Relaxed structures from a DFT study of the aqueous cleavage of the Si-Si bond of SiH2(SiH3)-SiH3 (a cluster model of silicon) by NH3; 3 further explicit waters

They can include metastable forms and fragments. Learned potentials proposed many of the starting structures.

The reactants' complex (17 H, 1 N, 3 O and 3 Si atoms, singlet), relaxed in B3LYP-D4 in a continuum of water:
24
pbc="F F F"
Si 0.713 -1.863 -1.319
Si -1.279 -0.672 -0.964
Si -2.597 -1.759 0.647
N 1.425 2.144 -1.711
O 0.725 0.024 2.317
O 2.51 0.94 0.487
O -1.597 1.502 2.417
H 1.424 -2.082 -0.033
H 0.389 -3.192 -1.904
H 1.62 -1.148 -2.253
H -0.986 0.717 -0.522
H -2.034 -0.594 -2.246
H -3.015 -3.092 0.135
H -3.82 -0.977 0.967
H -1.821 -1.964 1.897
H 1.961 2.947 -2.049
H 1.359 1.486 -2.491
H -1.838 1.711 1.502
H 1.364 0.347 1.629
H 0.583 -0.912 2.112
H 3.097 1.594 0.895
H 2.114 1.405 -0.32
H 0.476 2.478 -1.529
H -0.773 0.963 2.337

The products' complex (17 H, 1 N, 3 O and 3 Si atoms, singlet), relaxed in B3LYP-D4 in a continuum of water:
24
pbc="F F F"
Si -1.227 -1.179 -0.507
Si 0.167 0.622 -1.088
Si 2.319 -1.248 1.804
N 1.279 -0.857 -2.319
O -0.71 1.825 -0.125
O -0.949 1.531 2.61
O -3.45 1.879 -0.369
H -0.444 -2.431 -0.328
H -2.203 -1.431 -1.605
H -2.002 -0.938 0.738
H 1.495 0.768 -0.443
H 0.002 1.277 -2.41
H 2.757 -2.203 2.853
H 3.111 0.001 1.913
H 2.525 -1.858 0.468
H 0.718 -1.312 -3.045
H 1.716 -1.6 -1.767
H 2.036 -0.366 -2.802
H -0.85 1.613 1.631
H -0.402 2.738 -0.238
H 0.88 -0.942 1.993
H -0.517 0.691 2.825
H -3.782 1.544 0.477
H -2.468 1.874 -0.268

An intermediate (17 H, 1 N, 3 O and 3 Si atoms, singlet), relaxed in B3LYP-D4 in a continuum of water:
24
pbc="F F F"
Si -2.08 -0.691 0.379
Si -0.589 -1.389 -1.294
Si -0.901 2.556 -1.783
N 1.126 -1.272 -0.645
O 0.998 0.495 2.623
O 1.557 1.408 0.083
O 1.079 -2.168 2.007
H -1.629 0.558 1.03
H -2.17 -1.775 1.391
H -3.412 -0.502 -0.247
H -0.589 -0.59 -2.535
H -0.748 -2.828 -1.609
H -0.789 2.54 -3.306
H -2.211 1.776 -1.688
H -1.508 3.953 -1.657
H 1.408 -0.275 -0.467
H 1.217 -1.751 0.287
H 1.823 -1.682 -1.279
H 0.098 0.776 2.846
H 1.177 0.897 1.738
H 2.37 1.902 -0.106
H 0.829 1.848 -0.48
H 1.059 -1.232 2.331
H 1.886 -2.553 2.381

A reactant or product on its own (7 H, 1 N and 2 Si atoms, singlet), relaxed in B3LYP-D4 in a continuum of water:
10
pbc="F F F"
N -1.216 -0.726 1.292
Si -0.247 0.574 0.681
Si 0.958 0.098 -1.29
H -2.019 -1.02 0.734
H -0.733 -1.554 1.643
H -1.149 1.726 0.414
H 0.721 0.958 1.743
H 0.033 -0.29 -2.392
H 1.9 -1.036 -1.072
H 1.752 1.271 -1.752
